Relaxed crystal structures

LiDyW2O8 (P2/c), relaxed in r2SCAN:
{"group": "P2/c", "cell": {"a": 4.982, "b": 5.857, "c": 10.874, "beta": 113.65}, "sites": [["Li", "2e", 0, 0.2588, 0.25], ["Dy", "2f", 0.5, 0.6933, 0.25], ["W", "4g", 0.2658, 0.1804, 0.0178], ["O", "4g", 0.147, 0.1082, 0.595], ["O", "4g", 0.2263, 0.3709, 0.1368], ["O", "4g", 0.2867, 0.3696, 0.8929], ["O", "4g", 0.3531, 0.0851, 0.3863]]}

AgBiW2O8 (C2/m), relaxed in r2SCAN:
{"group": "C2/m", "cell": {"a": 10.186, "b": 11.059, "c": 7.274, "beta": 128.23}, "sites": [["Ag", "4i", 0.1975, 0, 0.5141], ["Bi", "4g", 0, 0.2146, 0], ["W", "4h", 0, 0.3414, 0.5], ["W", "4i", 0.2834, 0, 0.02], ["O", "4i", 0.059, 0, 0.8399], ["O", "4i", 0.4799, 0, 0.6599], ["O", "8j", 0.0549, 0.2437, 0.3632], ["O", "8j", 0.1735, 0.3752, 0.0958], ["O", "8j", 0.2232, 0.3789, 0.7648]]}

LaCuW2O8 (P-1), relaxed in r2SCAN:
{"group": "P-1", "cell": {"a": 7.235, "b": 7.452, "c": 7.65, "alpha": 115.26, "beta": 115.43, "gamma": 91.07}, "sites": [["La", "2i", 0.1798, 0.2823, 0.454], ["Cu", "2i", 0.2251, 0.6876, -0.0358], ["W", "2i", 0.2704, 0.2992, 0.0318], ["W", "2i", 0.3568, 0.9005, 0.7082], ["O", "2i", 0.0519, 0.3089, 0.0891], ["O", "2i", 0.1494, 0.9961, 0.8043], ["O", "2i", 0.1802, 0.6475, 0.5569], ["O", "2i", 0.1983, 0.3703, 0.8187], ["O", "2i", 0.2944, 0.9862, 0.5141], ["O", "2i", 0.3879, 0.1681, 0.253], ["O", "2i", 0.4616, 0.5292, 0.2638], ["O", "2i", 0.481, 0.826, 0.0109]]}

AgInW2O8 (P2/c), relaxed in r2SCAN:
{"group": "P2/c", "cell": {"a": 10.271, "b": 5.842, "c": 5.041, "beta": 90.85}, "sites": [["Ag", "2e", 0, 0.1841, 0.25], ["In", "2f", 0.5, 0.1854, 0.25], ["W", "4g", 0.2598, 0.3231, 0.7552], ["O", "4g", 0.1474, 0.1326, 0.6195], ["O", "4g", 0.1717, 0.4047, 0.0633], ["O", "4g", 0.3691, 0.3963, 0.4513], ["O", "4g", 0.3848, 0.1234, 0.8962]]}

LiInW2O8 (C2/c), relaxed in r2SCAN:
{"group": "C2/c", "cell": {"a": 9.595, "b": 11.66, "c": 4.95, "beta": 91}, "sites": [["Li", "4e", 0, 0.1488, 0.25], ["In", "4e", 0, 0.6637, 0.25], ["W", "8f", 0.2422, 0.0896, 0.7474], ["O", "8f", 0.1285, 0.3174, 0.1041], ["O", "8f", 0.1209, 0.1883, 0.5995], ["O", "8f", 0.1444, 0.4473, 0.5627], ["O", "8f", 0.1439, 0.0493, 0.0552]]}

ErAgW2O8 (C2/m), relaxed in r2SCAN:
{"group": "C2/m", "cell": {"a": 9.814, "b": 10.667, "c": 7.179, "beta": 127.05}, "sites": [["Ag", "4i", 0.1817, 0, 0.5179], ["Er", "4g", 0, 0.1939, 0], ["W", "4h", 0, 0.3332, 0.5], ["W", "4i", 0.2929, 0, 0.03], ["O", "4i", 0.0582, 0, 0.8671], ["O", "4i", 0.4776, 0, 0.6615], ["O", "8j", 0.0478, 0.233, 0.3494], ["O", "8j", 0.1701, 0.3692, 0.0884], ["O", "8j", 0.227, 0.3748, 0.7545]]}

TlSmW2O8 (C2/c), relaxed in r2SCAN:
{"group": "C2/c", "cell": {"a": 10.769, "b": 10.619, "c": 7.581, "beta": 130.57}, "sites": [["Tl", "4e", 0, 0.2061, 0.25], ["Sm", "4e", 0, 0.7728, 0.25], ["W", "8f", 0.1944, 0.4988, 0.7326], ["O", "8f", 0.0251, 0.3941, 0.9746], ["O", "8f", 0.1297, 0.0777, 0.6896], ["O", "8f", 0.1885, 0.4292, 0.441], ["O", "8f", 0.2312, 0.157, 0.1329]]}

TlSmW2O8 (C2/m), relaxed in r2SCAN:
{"group": "C2/m", "cell": {"a": 10.107, "b": 10.783, "c": 7.556, "beta": 125.48}, "sites": [["Tl", "4i", 0.1821, 0, 0.5264], ["Sm", "4g", 0, 0.1956, 0], ["W", "4h", 0, 0.3349, 0.5], ["W", "4i", 0.3021, 0, 0.0636], ["O", "4i", 0.079, 0, 0.9059], ["O", "4i", 0.482, 0, 0.6534], ["O", "8j", 0.0429, 0.2371, 0.35], ["O", "8j", 0.1629, 0.3711, 0.0517], ["O", "8j", 0.2196, 0.3733, 0.7331]]}
